Relaxed structures from a DFT study of Ti(OiPr)4 adsorbed on bare Ru(0001)

They can include metastable forms and reference structures, such as a clean host or a free molecule. Learned potentials proposed many of the starting structures, and made any amorphous part.

A slab (C12H28O4Ru100Ti), relaxed in r2SCAN+rVV10 with the first 50 atoms held:
145
Lattice="13.485 0 0 -6.7425 11.6784 0 0 0 30" pbc="T T F"
Ru 0 1.557 5
Ru 2.697 1.557 5
Ru 5.394 1.557 5
Ru 8.091 1.557 5
Ru 10.788 1.557 5
Ru -1.349 3.893 5
Ru 1.349 3.893 5
Ru 4.045 3.893 5
Ru 6.742 3.893 5
Ru 9.44 3.893 5
Ru -2.697 6.229 5
Ru 0 6.229 5
Ru 2.697 6.229 5
Ru 5.394 6.229 5
Ru 8.091 6.229 5
Ru -4.045 8.564 5
Ru -1.349 8.564 5
Ru 1.349 8.564 5
Ru 4.045 8.564 5
Ru 6.742 8.564 5
Ru -5.394 10.9 5
Ru -2.697 10.9 5
Ru 0 10.9 5
Ru 2.697 10.9 5
Ru 5.394 10.9 5
Ru 1.349 0.779 7.126
Ru 4.045 0.779 7.126
Ru 6.742 0.779 7.126
Ru 9.44 0.779 7.126
Ru 12.136 0.779 7.126
Ru 0 3.114 7.126
Ru 2.697 3.114 7.126
Ru 5.394 3.114 7.126
Ru 8.091 3.114 7.126
Ru 10.788 3.114 7.126
Ru -1.349 5.45 7.126
Ru 1.349 5.45 7.126
Ru 4.045 5.45 7.126
Ru 6.742 5.45 7.126
Ru 9.44 5.45 7.126
Ru -2.697 7.786 7.126
Ru 0 7.786 7.126
Ru 2.697 7.786 7.126
Ru 5.394 7.786 7.126
Ru 8.091 7.786 7.126
Ru -4.045 10.121 7.126
Ru -1.349 10.121 7.126
Ru 1.349 10.121 7.126
Ru 4.045 10.121 7.126
Ru 6.742 10.121 7.126
Ru 4.048 3.895 9.248
Ru -2.701 6.234 9.24
Ru 2.697 6.224 9.248
Ru 5.389 6.232 9.248
Ru -5.39 10.901 9.24
Ru -0.003 10.896 9.241
Ru 5.387 10.906 9.249
Ru -0.009 1.559 9.262
Ru 2.699 1.555 9.256
Ru 5.39 1.557 9.256
Ru 8.098 1.559 9.251
Ru 10.789 1.558 9.28
Ru -1.353 3.884 9.254
Ru 1.346 3.892 9.256
Ru 6.741 3.893 9.253
Ru 9.443 3.884 9.261
Ru 0 6.231 9.257
Ru 8.09 6.232 9.254
Ru -4.046 8.565 9.25
Ru -1.349 8.566 9.252
Ru 1.346 8.564 9.256
Ru 4.045 8.566 9.255
Ru 6.743 8.561 9.256
Ru -2.698 10.9 9.251
Ru 2.702 10.908 9.261
Ru 1.389 0.794 11.29
Ru 4.04 0.779 11.309
Ru 6.715 0.78 11.294
Ru 0.055 3.133 11.296
Ru 2.701 3.112 11.305
Ru 5.389 3.121 11.301
Ru 8.049 3.154 11.292
Ru 1.356 5.448 11.303
Ru 4.047 5.449 11.303
Ru -1.33 5.475 11.293
Ru 6.743 5.453 11.305
Ru 9.403 5.477 11.287
Ru -2.699 7.797 11.303
Ru 0.003 7.794 11.307
Ru 2.695 7.786 11.306
Ru 5.39 7.776 11.302
Ru 8.096 7.778 11.307
Ru -4.034 10.117 11.304
Ru -1.355 10.114 11.306
Ru 1.345 10.081 11.289
Ru 4.029 10.066 11.293
Ru 6.755 10.093 11.291
Ru 12.2 0.733 11.379
Ru 9.378 0.756 11.373
Ru 10.797 3.184 11.384
H -1.792 5.327 13.339
H 6.641 10.38 13.32
H 7.082 0.649 13.356
O 12.322 0.46 13.496
O 9.13 0.796 13.496
O 10.972 3.41 13.504
Ti 10.823 1.559 13.809
H 1.395 0.464 14.112
H 7.616 2.898 14.119
C 6.28 11.065 14.134
C 7.859 0.763 14.157
C -2.088 4.614 14.152
H 9.395 5.404 14.171
H -0.094 3.858 14.425
H 4.504 9.881 14.38
H 1.168 10.312 14.382
C 7.585 2.079 14.848
C -5.98 11.608 14.829
C 10.22 5.231 14.871
C -0.865 4.377 15.003
C 5.342 10.242 14.987
C 1.044 11.198 15.011
H 6.587 2.069 15.291
H -0.454 5.336 15.324
H -2.98 6.191 15.306
H -5.394 10.789 15.251
H 5.87 9.372 15.381
H 0.074 11.135 15.507
H 0.477 0.617 15.625
O 10.838 1.579 15.621
H 8.323 2.275 15.627
H 9.87 4.566 15.665
H 4.951 10.833 15.816
H 1.833 11.207 15.764
H -1.115 3.79 15.886
C 10.877 1.849 17.007
H -0.458 2.166 17.017
H 10.623 2.911 17.141
H 8.84 1.194 17.397
H 12.522 0.545 17.514
C 12.272 1.606 17.567
H 3.331 11.622 17.619
C 9.852 1.005 17.75
H 12.309 1.913 18.613
H 9.891 1.233 18.817

A slab (C12H28O4Ru100Ti), relaxed in r2SCAN+rVV10 with the first 50 atoms held:
145
Lattice="13.485 0 0 -6.7425 11.6784 0 0 0 30" pbc="T T F"
Ru 0 1.557 5
Ru 2.697 1.557 5
Ru 5.394 1.557 5
Ru 8.091 1.557 5
Ru 10.788 1.557 5
Ru -1.349 3.893 5
Ru 1.349 3.893 5
Ru 4.045 3.893 5
Ru 6.742 3.893 5
Ru 9.44 3.893 5
Ru -2.697 6.229 5
Ru 0 6.229 5
Ru 2.697 6.229 5
Ru 5.394 6.229 5
Ru 8.091 6.229 5
Ru -4.045 8.564 5
Ru -1.349 8.564 5
Ru 1.349 8.564 5
Ru 4.045 8.564 5
Ru 6.742 8.564 5
Ru -5.394 10.9 5
Ru -2.697 10.9 5
Ru 0 10.9 5
Ru 2.697 10.9 5
Ru 5.394 10.9 5
Ru 1.349 0.779 7.126
Ru 4.045 0.779 7.126
Ru 6.742 0.779 7.126
Ru 9.44 0.779 7.126
Ru 12.136 0.779 7.126
Ru 0 3.114 7.126
Ru 2.697 3.114 7.126
Ru 5.394 3.114 7.126
Ru 8.091 3.114 7.126
Ru 10.788 3.114 7.126
Ru -1.349 5.45 7.126
Ru 1.349 5.45 7.126
Ru 4.045 5.45 7.126
Ru 6.742 5.45 7.126
Ru 9.44 5.45 7.126
Ru -2.697 7.786 7.126
Ru 0 7.786 7.126
Ru 2.697 7.786 7.126
Ru 5.394 7.786 7.126
Ru 8.091 7.786 7.126
Ru -4.045 10.121 7.126
Ru -1.349 10.121 7.126
Ru 1.349 10.121 7.126
Ru 4.045 10.121 7.126
Ru 6.742 10.121 7.126
Ru 4.041 3.895 9.247
Ru -2.695 6.234 9.24
Ru 2.7 6.231 9.248
Ru 5.394 6.225 9.247
Ru -5.394 10.896 9.241
Ru -0.006 10.901 9.241
Ru 2.701 10.907 9.249
Ru -0.008 1.558 9.253
Ru 2.699 1.557 9.256
Ru 5.391 1.555 9.256
Ru 8.1 1.559 9.261
Ru 10.787 1.558 9.281
Ru -1.354 3.884 9.263
Ru 1.347 3.892 9.254
Ru 6.742 3.893 9.254
Ru 9.442 3.885 9.253
Ru 0 6.231 9.255
Ru 8.089 6.232 9.256
Ru -4.045 8.565 9.251
Ru -1.351 8.564 9.25
Ru 1.346 8.563 9.255
Ru 4.046 8.564 9.254
Ru 6.745 8.564 9.255
Ru -2.698 10.9 9.251
Ru 5.388 10.908 9.264
Ru 1.379 0.777 11.294
Ru 4.054 0.778 11.309
Ru 6.703 0.795 11.289
Ru 2.705 3.121 11.301
Ru 5.394 3.111 11.306
Ru 8.036 3.131 11.293
Ru 0.042 3.153 11.295
Ru 4.047 5.45 11.303
Ru 6.735 5.449 11.302
Ru -1.313 5.475 11.288
Ru 1.35 5.453 11.304
Ru 9.421 5.475 11.292
Ru -2.695 7.799 11.303
Ru -0.003 7.781 11.305
Ru 2.698 7.773 11.298
Ru 5.401 7.782 11.303
Ru 8.086 7.794 11.309
Ru -4.04 10.115 11.305
Ru -1.357 10.119 11.305
Ru 1.333 10.095 11.29
Ru 4.062 10.067 11.294
Ru 6.752 10.082 11.289
Ru 9.383 0.74 11.38
Ru 12.203 0.752 11.377
Ru 10.777 3.184 11.385
H 9.696 5.246 13.322
H 1.005 0.62 13.393
H 1.371 10.447 13.358
O 9.241 0.487 13.489
O 12.444 0.783 13.503
O 10.624 3.417 13.517
Ti 10.761 1.563 13.811
H 3.701 9.787 13.776
H 0.423 2.951 13.982
H -1.454 5.608 13.954
C 10.133 4.609 14.137
C 1.958 11.005 14.134
C 0.228 0.814 14.176
H 8.229 3.713 14.569
C 3.063 10.095 14.618
H 6.857 10.399 14.634
H 6.903 0.351 14.696
C -2.196 5.378 14.729
C 0.487 2.182 14.763
H 2.644 9.183 15.049
C 8.993 4.305 15.081
H 1.494 2.226 15.182
H -2.544 6.323 15.15
C -6.453 11.344 15.154
C 0.957 11.454 15.175
H 8.532 5.24 15.405
H 3.692 10.591 15.357
H -0.239 2.409 15.545
H -1.702 4.794 15.507
O 10.73 1.517 15.628
H -5.469 11.304 15.626
H 0.512 10.588 15.67
H 8.184 0.405 15.924
H 6.271 11.472 15.927
H 9.342 3.764 15.96
C 10.45 1.623 17.009
H 9.421 2 17.106
H 11.368 3.58 17.166
H 3.057 11.245 17.297
H -1.064 2.236 17.639
H 4.783 11.518 17.588
C 10.528 0.268 17.698
C 11.397 2.614 17.667
H 11.116 2.761 18.712
H 10.327 0.391 18.765

A slab (C12H28O4Ru100Ti), relaxed in r2SCAN+rVV10 with the first 50 atoms held:
145
Lattice="13.485 0 0 -6.7425 11.6784 0 0 0 30" pbc="T T F"
Ru 0 1.557 5
Ru 2.697 1.557 5
Ru 5.394 1.557 5
Ru 8.091 1.557 5
Ru 10.788 1.557 5
Ru -1.349 3.893 5
Ru 1.349 3.893 5
Ru 4.045 3.893 5
Ru 6.742 3.893 5
Ru 9.44 3.893 5
Ru -2.697 6.229 5
Ru 0 6.229 5
Ru 2.697 6.229 5
Ru 5.394 6.229 5
Ru 8.091 6.229 5
Ru -4.045 8.564 5
Ru -1.349 8.564 5
Ru 1.349 8.564 5
Ru 4.045 8.564 5
Ru 6.742 8.564 5
Ru -5.394 10.9 5
Ru -2.697 10.9 5
Ru 0 10.9 5
Ru 2.697 10.9 5
Ru 5.394 10.9 5
Ru 1.349 0.779 7.126
Ru 4.045 0.779 7.126
Ru 6.742 0.779 7.126
Ru 9.44 0.779 7.126
Ru 12.136 0.779 7.126
Ru 0 3.114 7.126
Ru 2.697 3.114 7.126
Ru 5.394 3.114 7.126
Ru 8.091 3.114 7.126
Ru 10.788 3.114 7.126
Ru -1.349 5.45 7.126
Ru 1.349 5.45 7.126
Ru 4.045 5.45 7.126
Ru 6.742 5.45 7.126
Ru 9.44 5.45 7.126
Ru -2.697 7.786 7.126
Ru 0 7.786 7.126
Ru 2.697 7.786 7.126
Ru 5.394 7.786 7.126
Ru 8.091 7.786 7.126
Ru -4.045 10.121 7.126
Ru -1.349 10.121 7.126
Ru 1.349 10.121 7.126
Ru 4.045 10.121 7.126
Ru 6.742 10.121 7.126
Ru 6.743 3.894 9.246
Ru 0.001 6.233 9.249
Ru 5.394 6.225 9.247
Ru 8.088 6.228 9.249
Ru -1.349 8.564 9.245
Ru -5.403 10.908 9.246
Ru -2.694 10.904 9.239
Ru 2.694 10.897 9.239
Ru 0.002 1.561 9.286
Ru 2.686 1.561 9.263
Ru 5.396 1.555 9.256
Ru 8.088 1.555 9.255
Ru 10.795 1.561 9.256
Ru -1.345 3.883 9.266
Ru 1.343 3.884 9.265
Ru 4.042 3.891 9.254
Ru 9.439 3.892 9.251
Ru -2.701 6.234 9.256
Ru 2.7 6.231 9.255
Ru -4.043 8.559 9.257
Ru 1.346 8.564 9.25
Ru 4.042 8.562 9.254
Ru 6.741 8.566 9.251
Ru -0.001 10.901 9.25
Ru 5.4 10.908 9.261
Ru 4.088 0.794 11.289
Ru 6.739 0.778 11.31
Ru 9.407 0.779 11.294
Ru 2.747 3.131 11.3
Ru 5.393 3.112 11.305
Ru 8.088 3.116 11.303
Ru 10.732 3.14 11.293
Ru 4.058 5.447 11.299
Ru 6.745 5.447 11.302
Ru -1.377 5.478 11.306
Ru 1.386 5.477 11.302
Ru 9.425 5.452 11.299
Ru -2.703 7.791 11.3
Ru 0.003 7.814 11.296
Ru 2.702 7.797 11.304
Ru 5.392 7.784 11.302
Ru 8.089 7.771 11.299
Ru -4.033 10.094 11.286
Ru -1.337 10.118 11.303
Ru 1.344 10.115 11.303
Ru 4.039 10.079 11.286
Ru 6.724 10.065 11.291
Ru 1.422 0.731 11.393
Ru 12.067 0.742 11.372
Ru 0.002 3.192 11.396
H -4.111 10.325 13.288
H -1.108 5.955 13.369
H 9.843 0.386 13.478
O 1.646 0.456 13.492
O 11.867 0.697 13.495
O -0.031 3.362 13.536
H 1.363 5.783 13.53
Ti 0.06 1.496 13.731
H 7.056 9.888 14.013
C -4.561 10.96 14.102
C 10.636 0.593 14.233
H 10.236 2.699 14.168
H -2.167 4.763 14.208
C -1.238 5.326 14.279
H 4.061 0.257 14.456
C -0.04 4.432 14.493
H 2.125 4.508 14.515
C 1.27 5.183 14.457
H 4.19 10.17 14.569
C -5.647 10.127 14.745
C 10.317 1.903 14.915
C -3.408 11.332 15.006
H -1.325 6.053 15.091
H -5.234 9.181 15.1
C 3.984 11.073 15.15
H 1.324 5.904 15.276
H 9.354 1.831 15.426
H -2.907 10.427 15.356
H -0.147 3.929 15.461
O 0.151 1.541 15.551
H 11.09 2.159 15.642
H -6.102 10.657 15.584
H 3.041 10.935 15.683
H 2.984 0.218 15.871
H 4.787 11.217 15.878
H 2.535 2.395 16.221
C 0.662 1.518 16.862
H 1.062 0.51 17.049
C 1.797 2.522 17.014
H 1.417 3.544 16.97
H 12.224 1.046 17.737
H -0.882 2.776 17.691
C -0.462 1.78 17.853
H 2.296 2.387 17.976
H -0.088 1.727 18.877

A slab (C12H28O4Ru100Ti), relaxed in r2SCAN+rVV10 with the first 50 atoms held:
145
Lattice="13.485 0 0 -6.7425 11.6784 0 0 0 30" pbc="T T F"
Ru 0 1.557 5
Ru 2.697 1.557 5
Ru 5.394 1.557 5
Ru 8.091 1.557 5
Ru 10.788 1.557 5
Ru -1.349 3.893 5
Ru 1.349 3.893 5
Ru 4.045 3.893 5
Ru 6.742 3.893 5
Ru 9.44 3.893 5
Ru -2.697 6.229 5
Ru 0 6.229 5
Ru 2.697 6.229 5
Ru 5.394 6.229 5
Ru 8.091 6.229 5
Ru -4.045 8.564 5
Ru -1.349 8.564 5
Ru 1.349 8.564 5
Ru 4.045 8.564 5
Ru 6.742 8.564 5
Ru -5.394 10.9 5
Ru -2.697 10.9 5
Ru 0 10.9 5
Ru 2.697 10.9 5
Ru 5.394 10.9 5
Ru 1.349 0.779 7.126
Ru 4.045 0.779 7.126
Ru 6.742 0.779 7.126
Ru 9.44 0.779 7.126
Ru 12.136 0.779 7.126
Ru 0 3.114 7.126
Ru 2.697 3.114 7.126
Ru 5.394 3.114 7.126
Ru 8.091 3.114 7.126
Ru 10.788 3.114 7.126
Ru -1.349 5.45 7.126
Ru 1.349 5.45 7.126
Ru 4.045 5.45 7.126
Ru 6.742 5.45 7.126
Ru 9.44 5.45 7.126
Ru -2.697 7.786 7.126
Ru 0 7.786 7.126
Ru 2.697 7.786 7.126
Ru 5.394 7.786 7.126
Ru 8.091 7.786 7.126
Ru -4.045 10.121 7.126
Ru -1.349 10.121 7.126
Ru 1.349 10.121 7.126
Ru 4.045 10.121 7.126
Ru 6.742 10.121 7.126
Ru 5.389 1.554 9.233
Ru 10.788 1.558 9.246
Ru 6.754 3.902 9.201
Ru 4.044 8.564 9.249
Ru 0.002 10.896 9.25
Ru -0.003 1.55 9.251
Ru 2.699 1.558 9.262
Ru 8.091 1.559 9.253
Ru -1.359 3.894 9.254
Ru 1.342 3.903 9.256
Ru 4.035 3.889 9.253
Ru 9.446 3.893 9.25
Ru -2.694 6.233 9.256
Ru 0 6.231 9.26
Ru 2.703 6.223 9.267
Ru 5.39 6.223 9.264
Ru 8.096 6.237 9.256
Ru -4.048 8.566 9.257
Ru -1.348 8.57 9.263
Ru 1.351 8.564 9.258
Ru 6.738 8.561 9.256
Ru -5.397 10.899 9.257
Ru -2.703 10.901 9.257
Ru 2.696 10.898 9.253
Ru 5.389 10.899 9.253
Ru 1.317 0.74 11.29
Ru 6.782 0.796 11.288
Ru 9.44 0.779 11.308
Ru 12.128 0.756 11.297
Ru -0.043 3.12 11.304
Ru 5.465 3.108 11.278
Ru 8.098 3.105 11.297
Ru 10.763 3.115 11.304
Ru -1.359 5.462 11.304
Ru 1.312 5.484 11.304
Ru 6.769 5.452 11.295
Ru 9.449 5.451 11.302
Ru -2.696 7.777 11.306
Ru -0.001 7.79 11.31
Ru 2.686 7.805 11.303
Ru 5.406 7.799 11.298
Ru 8.091 7.791 11.306
Ru -4.069 10.102 11.304
Ru -1.343 10.119 11.31
Ru 1.36 10.116 11.31
Ru 4.045 10.122 11.308
Ru 6.73 10.108 11.31
Ru 4.07 0.791 11.353
Ru 2.609 3.09 11.352
Ru 4.067 5.436 11.367
H -0.236 2.71 13.323
H -1.503 10.838 13.332
O 4.335 1.011 13.436
O 4.211 5.138 13.426
O 2.557 3.038 13.472
Ti 4.53 3.116 13.527
H 3.749 7.106 13.689
H 1.659 1.22 13.831
H 1.656 5.738 13.821
H -3.969 10.603 13.772
H 7.298 5.106 13.869
C -2.023 11.49 14.097
C 1.69 2.238 14.271
H 7.713 2.627 14.302
C 0.292 2.821 14.296
C 3.722 6.177 14.288
H 0.299 3.874 14.572
C -3.23 10.712 14.58
H 6.637 0.529 14.743
C 2.288 5.927 14.7
O 5.81 3.172 14.802
C 7.686 4.707 14.814
H 8.777 4.733 14.759
H -2.933 9.71 14.895
H -0.343 2.265 14.99
C 7.209 3.281 15.034
H 5.639 6.659 15.134
C 5.75 0.061 15.173
H 1.888 6.807 15.21
H 2.214 5.067 15.366
H -3.719 11.216 15.416
C 4.65 6.351 15.472
H 7.357 5.358 15.625
H -0.702 10.791 15.628
H 3.282 1.819 15.69
C 2.244 2.153 15.688
H 5.351 0.72 15.947
H 4.747 5.414 16.026
H 4.255 7.118 16.141
H 2.191 3.126 16.18
H 1.659 1.445 16.277
C 7.537 2.822 16.445
H 7.268 1.78 16.606
H 8.607 2.933 16.631
H 6.996 3.438 17.167

The free adsorbate (C12H28O4Ti), relaxed in r2SCAN+rVV10:
45
C12H28O4Ti
Ti -0.032 0.134 -0.797
C -3.05 -1.966 -0.177
C -2.783 -1.036 -1.348
C -3.486 0.303 -1.191
O -1.39 -0.833 -1.487
H -2.516 -2.908 -0.307
H -2.711 -1.498 0.75
H -4.117 -2.181 -0.088
H -3.125 -1.515 -2.275
H -3.161 0.786 -0.265
H -3.245 0.96 -2.026
H -4.569 0.171 -1.149
C 3.548 -1.939 -0.566
C 2.214 -1.932 -1.293
C 1.35 -3.129 -0.93
O 1.537 -0.731 -0.989
H 4.129 -1.055 -0.829
H 3.386 -1.939 0.514
H 4.124 -2.828 -0.83
H 2.399 -1.941 -2.376
H 0.391 -3.078 -1.447
H 1.847 -4.063 -1.202
H 1.162 -3.139 0.147
C 1.415 -0.226 2.456
C 0.058 0.437 2.301
C -1.016 -0.254 3.125
O -0.336 0.445 0.947
H 1.747 -0.183 3.495
H 1.354 -1.273 2.152
H 2.16 0.265 1.829
H 0.132 1.487 2.622
H -1.096 -1.301 2.827
H -1.983 0.225 2.971
H -0.772 -0.213 4.188
C 1.838 3.007 -0.658
C 0.481 3.051 -1.343
C -0.562 3.77 -0.502
O 0.034 1.742 -1.633
H 2.231 4.014 -0.504
H 2.551 2.441 -1.258
H 1.747 2.521 0.319
H 0.586 3.569 -2.306
H -0.26 4.801 -0.305
H -1.524 3.78 -1.016
H -0.686 3.253 0.453

A slab (C12H28O4Ru100Ti), relaxed in rev-vdW-DF2 with the first 50 atoms held:
145
Lattice="13.5565 0 0 -6.7782 11.7403 0 0 0 30.159" pbc="T T F"
Ru 0 1.565 5.027
Ru 2.711 1.565 5.027
Ru 5.423 1.565 5.027
Ru 8.134 1.565 5.027
Ru 10.845 1.565 5.027
Ru -1.356 3.914 5.027
Ru 1.356 3.914 5.027
Ru 4.066 3.914 5.027
Ru 6.778 3.914 5.027
Ru 9.49 3.914 5.027
Ru -2.711 6.262 5.027
Ru 0 6.262 5.027
Ru 2.711 6.262 5.027
Ru 5.423 6.262 5.027
Ru 8.134 6.262 5.027
Ru -4.066 8.609 5.027
Ru -1.356 8.609 5.027
Ru 1.356 8.609 5.027
Ru 4.066 8.609 5.027
Ru 6.778 8.609 5.027
Ru -5.423 10.958 5.027
Ru -2.711 10.958 5.027
Ru 0 10.958 5.027
Ru 2.711 10.958 5.027
Ru 5.423 10.958 5.027
Ru 1.356 0.783 7.164
Ru 4.066 0.783 7.164
Ru 6.778 0.783 7.164
Ru 9.49 0.783 7.164
Ru 12.2 0.783 7.164
Ru 0 3.131 7.164
Ru 2.711 3.131 7.164
Ru 5.423 3.131 7.164
Ru 8.134 3.131 7.164
Ru 10.845 3.131 7.164
Ru -1.356 5.479 7.164
Ru 1.356 5.479 7.164
Ru 4.066 5.479 7.164
Ru 6.778 5.479 7.164
Ru 9.49 5.479 7.164
Ru -2.711 7.827 7.164
Ru 0 7.827 7.164
Ru 2.711 7.827 7.164
Ru 5.423 7.827 7.164
Ru 8.134 7.827 7.164
Ru -4.066 10.175 7.164
Ru -1.356 10.175 7.164
Ru 1.356 10.175 7.164
Ru 4.066 10.175 7.164
Ru 6.778 10.175 7.164
Ru -0.011 1.567 9.311
Ru 2.713 1.564 9.303
Ru 5.418 1.565 9.302
Ru 8.141 1.567 9.301
Ru 10.846 1.566 9.333
Ru -1.362 3.905 9.304
Ru 1.352 3.912 9.303
Ru 4.069 3.916 9.295
Ru 6.778 3.913 9.301
Ru 9.494 3.905 9.311
Ru -2.716 6.267 9.288
Ru 0 6.264 9.303
Ru 2.711 6.258 9.295
Ru 5.417 6.264 9.295
Ru 8.133 6.265 9.301
Ru -4.067 8.611 9.298
Ru -1.357 8.611 9.299
Ru 1.353 8.609 9.302
Ru 4.066 8.613 9.302
Ru 6.779 8.606 9.302
Ru -5.419 10.96 9.288
Ru -2.713 10.957 9.298
Ru -0.003 10.953 9.289
Ru 2.715 10.967 9.311
Ru 5.415 10.965 9.299
Ru 1.395 0.796 11.35
Ru 9.454 5.505 11.347
Ru 1.35 10.136 11.349
Ru 6.792 10.146 11.348
Ru 12.263 0.736 11.446
Ru 4.061 0.783 11.369
Ru 6.748 0.783 11.351
Ru 9.428 0.76 11.44
Ru 0.053 3.149 11.358
Ru 2.715 3.129 11.365
Ru 5.418 3.136 11.362
Ru 8.092 3.171 11.354
Ru -1.339 5.507 11.351
Ru 1.361 5.478 11.363
Ru 4.067 5.478 11.364
Ru 6.778 5.482 11.365
Ru -2.714 7.836 11.365
Ru 0.002 7.834 11.367
Ru 2.709 7.827 11.365
Ru 5.418 7.818 11.362
Ru 8.139 7.819 11.367
Ru 4.05 10.12 11.354
Ru -4.058 10.172 11.364
Ru -1.362 10.169 11.366
Ru 10.854 3.198 11.451
H 7.12 0.64 13.424
H -1.808 5.346 13.422
H 6.668 10.43 13.388
O 12.382 0.456 13.576
O 9.175 0.802 13.574
O 11.036 3.417 13.583
Ti 10.878 1.56 13.898
H 1.402 0.441 14.19
C 7.895 0.754 14.238
H 7.626 2.896 14.208
C -2.072 4.617 14.243
C 6.305 11.113 14.215
H 9.476 5.413 14.339
H -0.05 3.875 14.417
H 4.523 9.915 14.445
H 1.183 10.351 14.442
C 7.604 2.067 14.938
C -6.017 11.647 14.912
C -0.811 4.368 15.044
C 10.328 5.225 15.014
C 5.363 10.278 15.062
C 1.045 11.237 15.082
H -5.432 10.814 15.332
H 6.596 2.041 15.38
H -0.395 5.33 15.38
H -2.923 6.184 15.457
H 5.898 9.399 15.452
H 0.06 11.162 15.567
H 0.487 0.598 15.72
O 10.894 1.579 15.717
H 8.338 2.272 15.729
H 10 4.547 15.817
H -1.017 3.747 15.925
H 4.964 10.861 15.903
H 1.827 11.241 15.854
C 10.942 1.838 17.112
H -0.449 2.131 17.118
H 10.702 2.911 17.253
H 8.885 1.214 17.507
H 12.58 0.502 17.616
C 12.339 1.574 17.67
H 3.326 11.67 17.716
C 9.902 1.003 17.855
H 12.382 1.883 18.725
H 9.949 1.224 18.932

A slab (C12H28O4Ru100Ti), relaxed in vdW-DF2 with the first 50 atoms held:
145
Lattice="13.9732 0 0 -6.9866 12.1011 0 0 0 31.086" pbc="T T F"
Ru 0 1.613 5.181
Ru 2.795 1.613 5.181
Ru 5.589 1.613 5.181
Ru 8.384 1.613 5.181
Ru 11.178 1.613 5.181
Ru -1.398 4.034 5.181
Ru 1.398 4.034 5.181
Ru 4.191 4.034 5.181
Ru 6.986 4.034 5.181
Ru 9.782 4.034 5.181
Ru -2.795 6.455 5.181
Ru 0 6.455 5.181
Ru 2.795 6.455 5.181
Ru 5.589 6.455 5.181
Ru 8.384 6.455 5.181
Ru -4.191 8.874 5.181
Ru -1.398 8.874 5.181
Ru 1.398 8.874 5.181
Ru 4.191 8.874 5.181
Ru 6.986 8.874 5.181
Ru -5.589 11.295 5.181
Ru -2.795 11.295 5.181
Ru 0 11.295 5.181
Ru 2.795 11.295 5.181
Ru 5.589 11.295 5.181
Ru 1.398 0.807 7.384
Ru 4.191 0.807 7.384
Ru 6.986 0.807 7.384
Ru 9.782 0.807 7.384
Ru 12.575 0.807 7.384
Ru 0 3.227 7.384
Ru 2.795 3.227 7.384
Ru 5.589 3.227 7.384
Ru 8.384 3.227 7.384
Ru 11.178 3.227 7.384
Ru -1.398 5.647 7.384
Ru 1.398 5.647 7.384
Ru 4.191 5.647 7.384
Ru 6.986 5.647 7.384
Ru 9.782 5.647 7.384
Ru -2.795 8.068 7.384
Ru 0 8.068 7.384
Ru 2.795 8.068 7.384
Ru 5.589 8.068 7.384
Ru 8.384 8.068 7.384
Ru -4.191 10.487 7.384
Ru -1.398 10.487 7.384
Ru 1.398 10.487 7.384
Ru 4.191 10.487 7.384
Ru 6.986 10.487 7.384
Ru -0.015 1.613 9.6
Ru 2.793 1.615 9.586
Ru 5.583 1.615 9.585
Ru 8.39 1.614 9.593
Ru 11.176 1.616 9.636
Ru -1.407 4.027 9.595
Ru 1.392 4.034 9.589
Ru 4.191 4.038 9.58
Ru 6.984 4.035 9.587
Ru 9.788 4.026 9.599
Ru -2.801 6.46 9.572
Ru -0.002 6.458 9.585
Ru 2.793 6.452 9.579
Ru 5.582 6.457 9.579
Ru 8.38 6.457 9.584
Ru -4.194 8.877 9.582
Ru -1.401 8.877 9.583
Ru 1.394 8.876 9.585
Ru 4.189 8.878 9.588
Ru 6.985 8.872 9.586
Ru -5.588 11.298 9.573
Ru -2.799 11.295 9.582
Ru -0.005 11.291 9.573
Ru 2.794 11.309 9.6
Ru 5.582 11.306 9.591
Ru 1.432 0.823 11.695
Ru 4.184 0.807 11.714
Ru 6.944 0.808 11.691
Ru 2.796 3.228 11.711
Ru 5.585 3.231 11.709
Ru 0.05 3.252 11.703
Ru 8.334 3.267 11.699
Ru 1.396 5.649 11.71
Ru 4.189 5.649 11.71
Ru -1.378 5.686 11.688
Ru 6.983 5.653 11.711
Ru 9.745 5.675 11.691
Ru -2.798 8.075 11.711
Ru -0.003 8.075 11.713
Ru 2.789 8.067 11.711
Ru 5.584 8.065 11.709
Ru 8.386 8.064 11.713
Ru 4.176 10.431 11.699
Ru -4.19 10.487 11.711
Ru -1.405 10.486 11.711
Ru 1.39 10.451 11.695
Ru 7.002 10.454 11.689
Ru 9.713 0.791 11.794
Ru 12.628 0.761 11.796
Ru 11.191 3.295 11.8
H 7.499 0.476 14.013
H -2.207 5.459 14.028
H 6.884 10.944 13.967
O 12.66 0.506 14.088
O 9.516 0.887 14.097
O 11.37 3.442 14.097
Ti 11.199 1.616 14.58
H 1.283 0.724 14.725
C 8.241 0.649 14.809
C -2.36 4.711 14.819
C 6.494 11.587 14.774
H 7.731 2.752 14.899
H 9.495 5.161 14.948
H -0.242 4.295 15.018
H 1.622 10.625 14.982
H 4.804 10.271 15.108
C 0.694 0.165 15.457
C 7.817 1.901 15.58
C -1.075 4.622 15.645
C 10.362 5.098 15.611
C 1.373 11.467 15.633
C 5.626 10.709 15.68
H -5.644 11.51 15.909
H 6.836 1.734 16.034
H -0.831 5.612 16.04
H -3.465 6.079 16.073
H 6.234 9.89 16.075
H 0.418 11.251 16.121
H 0.359 0.852 16.235
O 11.221 1.646 16.399
H 8.529 2.15 16.368
H 10.151 4.37 16.398
H 2.145 11.56 16.398
H -1.185 3.933 16.483
H 5.216 11.275 16.517
C 11.264 1.902 17.828
H -0.566 2.32 17.816
H 10.971 2.95 17.961
H 9.241 1.172 18.208
H 12.994 0.662 18.285
C 12.691 1.708 18.363
H 3.521 12.049 18.41
C 10.258 1.001 18.559
H 12.726 1.998 19.416
H 10.29 1.214 19.631
